Relaxed point defects in Se3In4Te (P3m1)

Each is one defect in a periodic cell, named by the atoms that it adds and removes. Nearby atoms may have rearranged, and its site needn't be the most stable one. Unless it was free, the lattice is the bulk crystal's, which may come from another functional.

One interstitial In atom (In29Se21Te7, charge -3), relaxed in r2SCAN+rVV10:
57
Lattice="8.2178 7.1168 0 -2.0544 10.6752 0 0 0 16.914" pbc="T T T"
Se 1.965 8.512 0.074
Se 6.102 8.467 0.115
Se 6.046 15.595 0.112
Se -0.048 4.911 0.153
Se 3.997 4.881 0.158
Se 4.117 12.035 0.159
Se -0.158 12.071 0.368
In -0.092 7.317 1.314
In 4.03 7.293 1.318
In 6.133 10.832 1.396
In 2.038 10.876 1.359
In 4.02 14.417 1.389
In 1.96 3.803 1.498
In 8.045 7.244 1.451
In -0.129 7.279 4.102
In 3.973 7.264 4.114
In 1.962 10.844 4.132
In 8.055 7.205 4.201
In 6.082 10.778 4.164
In 3.937 14.353 4.157
In 1.928 3.724 4.263
Se -0.079 9.645 5.32
Se 4.002 9.63 5.338
Se 6.042 13.19 5.294
Se -0.114 2.451 5.399
Se 5.979 6.05 5.377
Se 1.913 6.143 5.371
Se 1.919 13.174 5.423
Se -0.179 4.727 7.828
Se 6.092 15.631 7.786
Se 4.055 12.05 8.023
Se 3.921 4.838 8.185
Se 5.924 8.446 8.206
Se 1.95 8.43 8.262
Se -0.13 12.101 8.368
In -0.271 7.111 9.117
In 8.034 7.198 9.216
In 4.115 14.473 9.291
In 6.055 10.905 9.356
In 3.958 7.149 9.463
In 2.004 10.892 9.454
In 1.748 3.926 9.655
In 0.399 6.154 11.705
In 6.122 17.354 11.905
In 4.372 13.695 11.997
Te 0.487 9.11 12.064
In 6.559 10.514 12.148
In 2.98 11.21 12.056
In 4.24 6.883 12.241
In 2.923 3.2 12.265
Te 0.425 1.957 13.394
Te 6.288 5.453 13.597
Te 4.455 9.319 13.613
Te 6.611 12.929 13.685
Te 2.272 5.65 13.797
Te 1.935 12.293 14.471
In -0.011 10.033 14.85

One interstitial In atom (In29Se21Te7, charge +2, atomic moments summing to 0.6 μB), relaxed in r2SCAN+rVV10:
57
Lattice="8.2178 7.1168 0 -2.0544 10.6752 0 0 0 16.914" pbc="T T T"
Se 4.073 4.72 0.024
Se -0.012 4.758 0.014
Se 2.068 8.287 0.006
Se 4.099 11.853 0.05
Se 6.216 8.259 0.249
Se 6.143 15.48 0.249
Se -0.08 11.802 0.266
In 2.012 3.618 1.314
In 4.054 7.049 1.311
In 0.072 7.099 1.304
In 2.114 10.598 1.315
In 6.179 10.751 1.313
In 4.015 14.197 1.315
In 6.144 17.773 1.702
In 2.033 3.572 4.1
In -0.002 7.112 4.093
In 4.082 7.108 4.101
In 2.039 10.665 4.095
In 6.15 10.68 4.094
In 4.088 14.235 4.095
In 8.194 7.114 4.424
Se 2.04 5.931 5.316
Se 4.107 9.486 5.278
Se 2.033 13.043 5.27
Se 6.154 13.059 5.275
Se -0.013 2.446 5.374
Se 6.08 5.89 5.383
Se 0.049 9.448 5.372
Se 6.126 8.336 8.117
Se 0.06 11.891 8.108
Se 4.125 11.859 8.12
Se 6.169 15.373 8.118
Se 0.008 4.731 8.192
Se 4.121 4.75 8.194
Se 2.049 8.307 8.182
In -2.038 10.684 9.154
In 2.072 3.555 9.375
In 0.007 7.11 9.367
In 4.117 7.13 9.365
In 2.088 10.689 9.352
In 6.159 10.685 9.371
In 4.122 14.211 9.353
In 0.011 0.031 11.879
In 2.184 3.609 12.142
In -0.022 6.995 12.132
In 3.996 7.23 12.13
In 2.149 10.783 12.134
In 4.148 14.128 12.131
In 6.049 10.716 12.154
Te 6.169 5.959 13.437
Te 0.009 9.499 13.448
Te 0.015 2.385 13.483
Te 2.061 5.942 13.687
Te 4.092 9.507 13.737
Te 6.172 13.048 13.731
Te 2.086 13.077 13.731
In 6.163 17.777 15.331

One interstitial Te atom (In28Se21Te8, charge +2), loosely relaxed in r2SCAN+rVV10:
57
Lattice="8.2178 7.1168 0 -2.0544 10.6752 0 0 0 16.914" pbc="T T T"
Se -0.022 4.744 0.046
Se 4.081 4.761 0.088
Se 6.07 8.306 0.071
Se 1.997 8.362 0.091
Se -0.04 11.879 0.101
Se 4.094 11.884 0.142
In -0.062 7.135 1.236
In 8.148 7.113 1.241
In 2.024 3.582 1.297
In 4.037 7.143 1.298
In 2.021 10.703 1.317
In 6.163 10.662 1.297
In 4.105 14.281 1.297
In -0.046 7.08 4.023
In 8.203 7.124 4.015
In 2.04 3.575 4.061
In 4.091 7.112 4.07
In 2.035 10.671 4.084
In 6.143 10.695 4.081
In 4.099 14.267 4.071
Se -0.002 2.368 5.24
Se -0.032 9.454 5.209
Se 2.029 5.944 5.263
Se 6.176 5.96 5.258
Se 4.101 9.488 5.264
Se 2.049 13.054 5.251
Se 6.13 13.056 5.283
Se 4.406 4.681 7.905
Se 0.091 11.58 7.852
Se 0.064 4.738 7.985
Se 2.149 8.188 8.057
Se 6.241 8.23 8.15
Se 4.261 11.768 8.242
Se 6.286 15.327 8.271
In 2.221 3.409 8.537
In 4.177 6.957 9.26
In 2.149 10.545 9.251
In -1.938 10.648 9.325
In 0.177 7.018 9.384
In 6.383 10.576 9.359
In 4.213 14.138 9.463
Te 2.858 3.012 11.207
In 4.043 6.999 12.024
In 1.878 11 12.042
In 0.029 0.116 12.101
In 6.441 10.76 12.122
In 0.126 7.109 12.164
In 3.96 14.174 12.261
Te 4.129 9.59 13.161
Te 6.149 5.971 13.548
Te 0.026 9.568 13.559
Te 6.255 13.098 13.625
In 2.071 3.578 13.85
Te -0.27 2.183 14.045
Te 2.133 6.295 14.018
Te 2.374 12.823 14.317
Se 6.114 15.437 16.907

One interstitial Te atom (In28Se21Te8, charge +4), relaxed in r2SCAN+rVV10:
57
Lattice="8.2178 7.1168 0 -2.0544 10.6752 0 0 0 16.914" pbc="T T T"
Se -0.013 4.772 0.025
Se 2.014 8.444 0.261
Se 0.084 11.827 0.255
Se 3.967 11.782 0.31
In 2.067 3.696 1.304
In -0.141 7.098 1.309
In 4.192 7.149 1.285
In 6.254 10.603 1.303
In 4.032 14.337 1.303
In 6.102 17.707 1.288
In 1.995 10.674 1.803
In 2.038 3.574 4.099
In 8.206 7.126 4.09
In -0.025 7.161 4.104
In 4.082 7.156 4.084
In 6.125 10.698 4.093
In 4.066 14.246 4.105
In 2.014 10.695 4.525
Se -0.017 2.389 5.249
Se 2.035 5.967 5.256
Se 6.137 5.957 5.265
Se 6.131 13.069 5.262
Se -0.116 9.462 5.431
Se 4.17 9.464 5.396
Se 2.026 13.166 5.419
Se -0.044 11.956 8.115
Se 4.193 11.96 8.075
Se 0.031 4.799 8.176
Se 4.116 4.794 8.223
Se 2.07 8.312 8.16
Se 6.165 8.366 8.241
Se 6.188 15.475 8.231
In 2.088 10.769 9.1
In 0.03 0.064 9.382
In 2.067 3.606 9.395
In 0.024 7.157 9.387
In 4.121 7.171 9.399
In 6.185 10.76 9.367
In 4.124 14.275 9.369
In 2.102 10.832 11.845
In 8.061 7.313 12.148
In 4.313 14.331 12.146
In 1.913 3.598 12.195
In 0.109 7.001 12.175
In 4.081 6.974 12.171
In 6.283 10.922 12.164
Te 0.046 9.593 13.439
Te 4.127 9.555 13.482
Te 2.1 13.14 13.628
Te 6.188 5.968 13.732
Te -0.058 2.432 13.791
Te 2.091 5.922 13.814
Te 6.227 13.172 13.81
Te 2.069 10.705 15.29
Se 4.086 4.81 16.909
Se 6.197 8.311 16.9
Se 6.1 15.396 16.904

One interstitial Te atom (In28Se21Te8, charge -2), loosely relaxed in r2SCAN+rVV10:
57
Lattice="8.2178 7.1168 0 -2.0544 10.6752 0 0 0 16.914" pbc="T T T"
Se 6.126 15.456 0.008
In 4.409 7.243 1.039
In 2.113 10.762 1.031
In 0.116 0.144 1.079
In 0.059 7.231 1.104
In 6.457 10.765 1.149
In 4.065 14.254 1.158
In 2.23 4.95 1.598
Se 1.834 2.46 2.36
In 4.008 6.99 3.798
In 1.925 10.762 3.817
In -0.032 7.113 3.896
In 8.071 7.117 3.877
In 6.145 10.584 3.927
In 3.966 14.183 3.951
In 1.898 3.424 4.704
Se 3.997 9.429 4.993
Se -0.079 9.52 5.085
Se 6.113 13.014 5.08
Se 6.034 5.866 5.159
Se 1.963 6.001 5.342
Se 2.135 12.914 5.427
Se -0.317 2.18 5.491
Se -0.014 4.584 8.111
Se 2.055 8.208 8.143
Se 6.167 15.327 8.09
Se 4.086 4.652 8.17
Se 6.106 8.148 8.221
Se -0.003 11.745 8.176
Se 4.115 11.726 8.15
In -0.009 6.973 9.298
In 4.126 14.128 9.316
In 2.046 3.447 9.383
In 4.056 7.001 9.439
In 6.158 10.546 9.379
In 2.06 10.556 9.391
In 6.161 17.663 9.379
In 2.044 3.475 12.15
In -0.01 7.016 12.063
In 6.136 10.598 12.139
In 4.122 14.158 12.081
In 6.179 17.682 12.146
In 4.071 7.012 12.202
In 2.023 10.578 12.165
Te -0.023 2.289 13.593
Te 2.01 5.834 13.645
Te 6.182 5.834 13.613
Te -0.003 9.321 13.626
Te 4.096 9.413 13.645
Te 2.094 12.986 13.596
Te 6.155 12.981 13.594
Te 0.1 11.732 16.297
Se 0.047 4.947 16.697
Se 4.333 4.884 16.679
Se 6.365 8.497 16.682
Se 2.2 8.317 16.852
Se 4.277 11.881 16.901

One interstitial Te atom (In28Se21Te8, charge -4), loosely relaxed in r2SCAN+rVV10:
57
Lattice="8.2178 7.1168 0 -2.0544 10.6752 0 0 0 16.914" pbc="T T T"
Se 6.202 8.239 0.106
Se 2.089 8.277 0.135
Se 4.204 11.815 0.107
In 2.125 3.499 1.155
In -0.01 7.02 1.201
In -1.97 10.601 1.219
In 4.169 14.248 1.212
In 6.239 10.601 1.301
In 2.108 10.651 1.297
In 4.15 7.052 1.362
In 2.128 3.55 3.924
In 0.093 7.05 3.978
In -1.966 10.65 3.991
In 4.163 14.281 4
In 4.096 7.149 4.144
In 2.121 10.656 4.073
In 6.212 10.697 4.067
Se 0.087 2.38 5.18
Se 6.258 5.961 5.233
Se 0.058 9.398 5.198
Se 2.098 13.068 5.202
Se 6.193 13.089 5.22
Se 2.069 5.798 5.314
Se 4.17 9.543 5.339
Se -0.258 11.441 7.631
In 1.894 3.606 7.665
Se 4.43 4.898 8.045
Se 1.926 7.908 7.985
Se -0.555 4.733 8.339
Se 5.952 8.365 8.31
Se 3.673 11.646 8.369
Se 5.889 15.2 8.549
In 8.102 7.065 9.222
In 3.939 7.037 9.446
In -0.11 7.049 9.455
In 1.444 10.263 9.484
In 5.768 10.653 9.671
In 3.468 13.895 9.728
Te 2.449 2.723 10.594
In -1.692 10.951 11.925
In 2.482 11.056 12.127
In 4.113 7.22 12.249
In 0.128 7.275 12.201
In 6.123 10.622 12.442
In 4.028 14.142 12.416
In 2.216 3.536 13.159
Te 6.361 6.05 13.428
Te 0.22 9.704 13.569
Te 6.303 13.127 13.718
Te 2.097 6.148 13.931
Te -0.068 2.219 13.969
Te 4.159 9.415 14.009
Te 2.325 13.084 14.433
Se 6.199 15.382 16.836
Se 0.036 4.642 16.883
Se 4.164 4.752 16.897
Se 0.083 11.793 16.895

One interstitial Te atom (In28Se21Te8, charge +1, atomic moments summing to 0.6 μB), loosely relaxed in r2SCAN+rVV10:
57
Lattice="8.2178 7.1168 0 -2.0544 10.6752 0 0 0 16.914" pbc="T T T"
Se 0.002 4.716 0.042
Se 4.109 4.749 0.076
Se 2.04 8.344 0.084
Se 6.102 8.28 0.075
Se 4.166 11.835 0.127
Se 0.003 11.857 0.075
In -0.024 7.114 1.223
In 8.194 7.096 1.229
In 2.057 3.557 1.282
In 4.071 7.119 1.31
In 6.201 10.632 1.321
In 2.07 10.693 1.309
In 4.137 14.241 1.268
In 2.056 3.55 4.045
In -0.033 7.068 4.003
In -2.035 10.659 4.001
In 4.118 14.252 4.045
In 4.108 7.105 4.078
In 2.052 10.657 4.074
In 6.166 10.672 4.093
Se 0.022 2.339 5.247
Se 2.036 5.92 5.248
Se 6.205 5.947 5.246
Se -0.009 9.426 5.211
Se 2.069 13.047 5.246
Se 4.111 9.477 5.281
Se 6.147 13.051 5.276
Se 0.063 11.61 7.829
Se 4.36 4.716 7.886
Se -0.026 4.79 7.956
Se 2.116 8.222 8.108
Se 6.211 8.253 8.19
Se 4.228 11.797 8.244
Se 6.235 15.355 8.315
In 2.141 3.467 8.488
In 4.143 6.964 9.291
In 2.107 10.606 9.278
In -1.942 10.691 9.343
In 0.133 7.036 9.404
In 6.344 10.611 9.392
In 4.132 14.161 9.471
Te 2.688 3.042 11.127
In 0.06 0.157 12.115
In 4.041 6.991 12.056
In 1.896 11.022 12.066
In 0.111 7.094 12.184
In 6.401 10.748 12.162
In 3.965 14.183 12.257
Te 4.104 9.57 13.22
Te 6.173 5.978 13.542
Te 0.034 9.564 13.56
Te 6.235 13.1 13.647
In 2.072 3.577 13.797
Te 2.121 6.287 14.027
Te -0.27 2.199 14.066
Te 2.382 12.86 14.265
Se 6.151 15.419 16.894

One interstitial Te atom (In28Se21Te8, charge +3, atomic moments summing to 0.6 μB), relaxed in r2SCAN+rVV10:
57
Lattice="8.2178 7.1168 0 -2.0544 10.6752 0 0 0 16.914" pbc="T T T"
Se 4.103 4.683 0.008
Se 6.176 8.186 0.043
Se 6.133 15.279 0.044
Se -0.024 4.643 0.061
Se 2.021 8.18 0.34
Se 0.096 11.695 0.299
Se 3.984 11.667 0.34
In 2.079 3.571 1.308
In 6.252 10.479 1.344
In 4.046 14.223 1.324
In 6.096 17.594 1.324
In -0.115 6.951 1.388
In 4.184 6.987 1.369
In 2.025 10.444 1.774
In 2.048 3.524 4.1
In -2.044 10.622 4.122
In 6.127 10.632 4.13
In 4.087 14.195 4.122
In -0.035 7.076 4.159
In 4.121 7.072 4.153
In 2.043 10.62 4.491
Se 0.001 2.337 5.271
Se 2.045 5.891 5.302
Se 6.182 5.886 5.329
Se 6.118 12.996 5.316
Se -0.082 9.411 5.447
Se 4.177 9.404 5.442
Se 2.036 13.089 5.394
Se -0.016 4.865 8.128
Se 2.063 8.346 8.125
Se -0.053 12.011 8.085
Se 4.162 12.002 8.078
Se 4.115 4.864 8.174
Se 6.152 8.413 8.241
Se 6.211 15.543 8.19
In 2.06 10.794 9.101
In 2.038 3.692 9.325
In 4.135 14.354 9.319
In 0.033 0.119 9.367
In 0.021 7.208 9.379
In 4.102 7.216 9.398
In 6.166 10.815 9.359
In 2.064 10.959 11.825
In 1.925 3.814 12.108
In 8.078 7.458 12.126
In 6.275 11.047 12.14
In 4.27 14.525 12.076
In 0.087 7.144 12.174
In 4.064 7.107 12.179
Te 0.029 9.728 13.45
Te 4.109 9.698 13.441
Te 2.084 13.318 13.399
Te -0.027 2.597 13.728
Te 6.203 6.129 13.714
Te 6.174 13.307 13.747
Te 2.064 6.077 13.82
Te 2.074 10.735 15.301

One interstitial Te atom (In28Se21Te8, charge -1, atomic moments summing to 0.6 μB), relaxed in r2SCAN+rVV10:
57
Lattice="8.2178 7.1168 0 -2.0544 10.6752 0 0 0 16.914" pbc="T T T"
Se 4.203 11.865 -0.001
Se 6.082 15.444 0.008
In 0.06 0.116 1.097
In 2.111 4.627 1.065
In 0.006 7.209 1.082
In 4.171 7.153 1.099
In 2.029 10.773 1.062
In 6.324 10.727 1.201
In 4.047 14.227 1.187
Se 1.878 2.524 2.462
In -0.012 7.129 3.869
In 4.116 7.093 3.889
In 8.186 7.166 3.905
In 1.998 10.762 3.862
In 6.231 10.645 3.991
In 4.001 14.212 3.98
In 1.993 3.486 4.789
Se -0.012 9.505 5.098
Se 4.082 9.49 5.055
Se 6.164 13.069 5.107
Se 6.127 5.913 5.157
Se 2.033 6.057 5.253
Se -0.225 2.224 5.523
Se 2.196 12.933 5.468
Se 0.006 4.604 8.124
Se 2.063 8.22 8.137
Se 4.13 11.727 8.15
Se 6.167 15.328 8.089
Se 4.079 4.649 8.164
Se 6.121 8.157 8.201
Se 0.014 11.748 8.18
In -0.001 6.995 9.295
In 4.124 14.129 9.307
In 2.051 3.442 9.399
In 4.068 7.008 9.415
In 6.172 10.547 9.373
In 2.077 10.562 9.397
In 6.167 17.667 9.366
In -0.007 7.005 12.056
In -2.023 10.563 12.131
In 6.143 10.583 12.135
In 4.108 14.152 12.07
In 2.048 3.453 12.17
In 4.093 7.022 12.18
In 2.047 10.564 12.172
Te -0.029 2.267 13.608
Te 2.027 5.836 13.623
Te 6.191 5.832 13.593
Te 0.003 9.311 13.604
Te 2.099 12.968 13.607
Te 6.147 12.979 13.567
Te 4.113 9.401 13.656
Te 0.017 11.784 16.334
Se -0.145 4.921 16.611
Se 4.362 4.87 16.59
Se 2.108 8.328 16.821
Se 6.193 8.413 16.839

One interstitial Se atom (In28Se22Te7, charge +2), loosely relaxed in r2SCAN+rVV10:
57
Lattice="8.2178 7.1168 0 -2.0544 10.6752 0 0 0 16.914" pbc="T T T"
Se 4.13 11.913 0.007
Se -0.001 4.816 0.136
Se 4.092 4.773 0.091
Se 2.106 8.324 0.105
Se 6.18 8.356 0.091
Se 0.026 11.902 0.103
Se 6.188 15.483 0.057
In 0.02 0.047 1.285
In 2.06 3.601 1.31
In 4.144 7.136 1.312
In 0.024 7.198 1.305
In 2.114 10.719 1.27
In 6.148 10.736 1.29
In 4.132 14.27 1.251
In 2.094 10.746 4.043
In 4.161 14.285 4.028
In 0.005 0.046 4.056
In 2.091 3.609 4.081
In 0.007 7.165 4.091
In 4.12 7.177 4.082
In 6.137 10.721 4.076
Se 0.008 2.427 5.235
Se 0.031 9.568 5.244
Se 2.12 13.115 5.243
Se 2.069 5.981 5.278
Se 6.182 5.967 5.254
Se 4.102 9.541 5.295
Se 6.184 13.088 5.287
Se 0.262 11.946 7.856
Se 6.148 8.479 7.953
Se 6.182 15.386 8.012
Se 4.207 4.802 8.108
Se 0.029 4.801 8.222
Se 2.114 8.304 8.169
Se 4.206 11.865 8.318
In 0.098 0.115 8.638
In 2.149 3.583 9.205
In 4.253 7.174 9.295
In 0.016 7.221 9.355
In 2.082 10.67 9.392
In 4.165 14.293 9.392
In 6.281 10.653 9.519
Se 0.649 0.681 11.091
In 1.865 3.054 12.004
In 4.255 7.083 12.062
In -0.157 7.186 12.116
In 1.961 10.512 12.166
In 4.101 14.203 12.157
In 6.286 10.517 12.311
Te 2.027 5.731 13.088
In 6.159 17.732 13.499
Te 4.12 9.37 13.649
Te 2.014 12.936 13.556
Te 6.132 12.995 13.66
Te 5.904 5.72 13.927
Te 0.264 9.208 14.034
Te 0.043 2.596 14.221

One interstitial Se atom (In28Se22Te7, charge +4), loosely relaxed in r2SCAN+rVV10:
57
Lattice="8.2178 7.1168 0 -2.0544 10.6752 0 0 0 16.914" pbc="T T T"
Se 6.133 15.552 0.139
Se 6.278 8.241 0.195
Se -0.141 11.771 0.182
In 1.998 3.597 1.244
In 4.075 7.041 1.237
In 0.051 7.153 1.223
In 2.11 10.622 1.229
In 6.182 10.763 1.245
In 4.028 14.23 1.248
In 6.16 17.755 1.677
In 2.028 3.538 4.046
In -0.026 7.14 4.024
In 4.116 7.108 4.043
In 2.022 10.678 4.032
In 6.153 10.662 4.048
In 4.095 14.25 4.044
In 8.202 7.103 4.407
Se 2.036 5.931 5.191
Se 4.095 9.485 5.202
Se 2.037 13.042 5.214
Se 6.154 13.054 5.206
Se -0.018 2.45 5.339
Se 0.073 9.442 5.344
Se 6.075 5.883 5.358
Se 6.107 8.335 8.117
Se 0.067 11.891 8.098
Se 4.127 11.86 8.224
Se 6.182 15.376 8.152
Se 4.121 4.746 8.254
Se -0.006 4.753 8.259
Se 2.064 8.311 8.278
In 0.013 0.031 9.121
In 2.054 3.533 9.377
In 0.003 7.134 9.431
In 4.146 7.12 9.418
In 6.169 10.647 9.414
In 2.055 10.705 9.406
In 4.14 14.238 9.394
In 0.013 0.056 11.887
In 2.225 3.566 12.157
In -0.033 6.979 12.213
In 3.997 7.206 12.2
In 6.003 10.611 12.216
In 2.1 10.842 12.208
In 4.236 14.08 12.189
Te 6.231 5.969 13.606
Te -0.043 9.526 13.607
Te 0.018 2.379 13.718
Te 2.056 5.884 13.744
Te 4.004 9.479 13.809
Te 6.202 12.949 13.812
Te 2.128 13.135 13.809
Se 8.168 7.171 15.206
Se 4.059 4.712 16.889
Se -0.01 4.792 16.898
Se 2.089 8.295 16.878
Se 4.111 11.879 16.911

One interstitial Se atom (In28Se22Te7, charge -2), loosely relaxed in r2SCAN+rVV10:
57
Lattice="8.2178 7.1168 0 -2.0544 10.6752 0 0 0 16.914" pbc="T T T"
In 2.078 10.531 1.088
In 2.059 3.425 1.162
In 0.068 6.974 1.197
In 4.121 6.987 1.176
In 6.136 10.552 1.199
In 4.16 14.13 1.17
In 6.18 17.685 1.165
In 2.043 3.449 3.938
In 2.05 10.491 3.852
In 4.136 14.131 3.947
In 6.131 17.694 3.944
In 0.041 6.985 3.973
In 4.11 6.994 3.964
In 6.139 10.556 3.967
Se 2.065 12.858 5.028
Se -0.022 9.389 5.115
Se -0.006 2.275 5.157
Se 2.092 5.797 5.206
Se 6.159 5.813 5.19
Se 4.081 9.369 5.158
Se 6.186 12.943 5.16
Se 1.832 8.732 7.975
Se 4.044 3.606 8.057
Se 6.019 8.35 8.124
Se 4.41 11.838 8.146
Se 1.382 1.298 8.22
Se 0.121 4.896 8.166
Se 6.099 15.411 8.236
In 1.796 11.392 8.995
In 0.123 7.287 9.333
In 6.373 10.652 9.373
In 7.805 7.028 9.506
In 4.157 14.138 9.47
In 1.954 3.635 9.573
In 3.824 8.579 9.776
Se 4.031 6.039 10.537
In 2.382 10.526 11.646
In 0.185 6.98 12.109
In 6.294 10.532 12.177
In 4.146 14.194 12.222
In 6.088 17.63 12.245
In 2.072 3.435 12.322
In 4.163 6.914 12.92
Te 0.251 9.495 13.316
Te 2.155 12.814 13.566
Te 6.293 12.971 13.597
Te 0.013 2.176 13.785
Te 4.186 9.532 13.786
Te 1.912 5.713 13.999
Te 6.384 5.673 14.035
Se 2.08 8.151 16.812
Se 0.008 11.737 16.831
Se 4.132 11.776 16.848
Se -0.027 4.598 16.899
Se 4.128 4.606 16.874
Se 6.163 8.185 16.875
Se 6.252 15.293 16.893

One interstitial Se atom (In28Se22Te7, charge -4), relaxed in r2SCAN+rVV10:
57
Lattice="8.2178 7.1168 0 -2.0544 10.6752 0 0 0 16.914" pbc="T T T"
Se 0.018 4.478 0.149
Se 4.272 11.793 0.147
Se 6.086 15.2 0.062
Se 4.074 4.705 0.163
Se 1.837 8.141 0.256
Se 5.564 8.175 0.397
Se 0.536 11.725 0.36
In 8.195 7.163 0.72
In -0.175 6.85 1.349
In 4.057 14.141 1.344
In 2.136 3.386 1.367
In 6.173 10.49 1.413
In 2.416 10.453 1.511
In 3.734 6.917 1.631
In 6.143 17.691 3.597
In 1.999 3.429 4.138
In -0.083 6.894 4.117
In 4.08 14.085 4.113
In 2.199 10.442 4.239
In 6.131 10.489 4.187
In 3.979 6.876 4.363
Se -0.08 9.369 5.069
Se -0.005 2.091 5.234
Se 6.287 5.836 5.175
Se 2.032 12.888 5.311
Se 6.082 12.877 5.39
Se 1.873 5.716 5.511
Se 4.185 9.252 5.55
Se 4.175 4.598 7.816
Se 0.035 11.443 7.939
Se 4.022 11.681 8.114
Se -0.045 4.454 8.241
Se 2.073 8.083 8.216
Se 6.28 15.144 8.225
Se 6.047 7.948 8.407
In 2.241 3.135 9.193
In 4.031 14.121 9.242
In -1.978 10.427 9.36
In 6.038 10.424 9.369
In 2.045 10.452 9.442
In 0.127 6.806 9.526
In 3.866 6.613 9.657
In 2.44 4.53 11.622
In 5.988 11.065 12.05
In 4.006 14.788 11.959
In 0.143 0.4 12.051
In 2.098 11.046 12.209
In 0.188 7.49 12.259
In 4.028 7.769 12.258
Te 0.267 3.07 12.893
Te 6.098 13.5 13.422
Te 1.967 13.559 13.448
Te 6.233 6.44 13.535
Te 0.011 9.901 13.728
Te 2.154 6.335 13.902
Te 4.157 10.049 13.919
Se -0.045 1.419 15.498

One interstitial Se atom (In28Se22Te7, charge +1, atomic moments summing to 0.6 μB), loosely relaxed in r2SCAN+rVV10:
57
Lattice="8.2178 7.1168 0 -2.0544 10.6752 0 0 0 16.914" pbc="T T T"
Se 6.196 15.477 0.046
Se 0.012 4.834 0.104
Se 4.089 4.774 0.076
Se 2.116 8.325 0.094
Se 6.182 8.343 0.068
Se 0.034 11.902 0.074
In 4.133 14.273 1.232
In 0.029 0.048 1.272
In 2.055 3.6 1.298
In 4.151 7.135 1.309
In 0.033 7.198 1.308
In 2.114 10.722 1.263
In 6.168 10.731 1.265
In 0.021 0.056 4.043
In 2.089 10.748 4.04
In 4.165 14.287 4.01
In 2.087 3.608 4.069
In 0.013 7.168 4.087
In 4.123 7.172 4.08
In 6.153 10.714 4.051
Se 0.012 2.427 5.247
Se 6.198 5.972 5.244
Se 2.128 13.122 5.235
Se 2.073 5.976 5.282
Se 4.108 9.547 5.28
Se 0.033 9.564 5.254
Se 6.181 13.078 5.268
Se 0.258 11.948 7.864
Se 6.135 8.452 7.965
Se 6.189 15.354 8.009
Se 4.195 4.786 8.125
Se 0.018 4.802 8.22
Se 2.11 8.297 8.183
Se 4.199 11.854 8.337
In -1.955 10.759 8.635
In 2.126 3.571 9.244
In 4.243 7.155 9.319
In 0.018 7.211 9.384
In 2.062 10.665 9.406
In 4.163 14.291 9.397
In 6.287 10.639 9.51
Se 0.67 0.623 11.069
In 1.857 3.106 12.021
In 4.227 7.087 12.091
In -0.122 7.191 12.149
In 1.944 10.526 12.183
In 4.095 14.216 12.163
In 6.276 10.526 12.298
Te 2.034 5.767 13.217
In 6.15 17.734 13.464
Te 2.004 12.958 13.558
Te 6.129 13.007 13.649
Te 4.115 9.398 13.653
Te 5.907 5.729 13.931
Te 0.242 9.238 14.058
Te 0.023 2.598 14.184
Se 4.135 11.91 16.91

One interstitial Se atom (In28Se22Te7, charge +3, atomic moments summing to 0.7 μB), loosely relaxed in r2SCAN+rVV10:
57
Lattice="8.2178 7.1168 0 -2.0544 10.6752 0 0 0 16.914" pbc="T T T"
Se 0.142 4.814 0.031
Se 2.19 8.344 0.017
Se 4.251 11.904 0.027
Se 6.265 15.529 0.112
Se 0.125 11.855 0.245
Se 6.42 8.292 0.288
In 2.173 3.631 1.31
In 4.158 7.064 1.263
In 0.152 7.18 1.271
In 2.278 10.674 1.317
In 6.325 10.844 1.299
In 4.182 14.278 1.267
In -1.801 10.62 1.621
In 2.14 3.587 4.094
In 4.211 7.138 4.074
In 0.07 7.161 4.063
In 2.134 10.686 4.101
In 6.252 10.682 4.095
In 4.175 14.252 4.054
In -1.961 10.676 4.355
Se 6.238 13.073 5.246
Se 0.085 2.445 5.348
Se 6.187 5.908 5.344
Se 2.133 5.977 5.252
Se 4.209 9.494 5.27
Se 2.135 13.062 5.271
Se 0.146 9.468 5.385
Se 6.06 8.287 8.1
Se -0.002 11.841 8.078
Se -0.079 4.73 8.24
Se 4.042 4.709 8.17
Se 1.963 8.294 8.208
Se 4.04 11.796 8.195
Se 6.087 15.369 8.15
In 8.173 7.13 9.171
In 1.991 3.496 9.32
In 4.035 7.087 9.338
In -0.082 7.122 9.404
In 6.094 10.604 9.374
In 1.975 10.655 9.42
In 4.035 14.183 9.351
In 8.093 7.131 11.935
In 2.139 3.532 12.11
In 3.851 7.098 12.102
In 4.01 14.063 12.132
In -0.204 7.013 12.177
In 5.834 10.573 12.156
In 1.914 10.73 12.22
Te 6.033 5.904 13.439
Te -0.129 2.451 13.733
Te 1.881 5.86 13.675
Te 3.885 9.383 13.737
Te -0.211 9.501 13.662
Te 6.027 12.925 13.715
Te 1.972 13.053 13.797
Se 8.015 7.442 15.245
Se 4.199 4.756 16.899
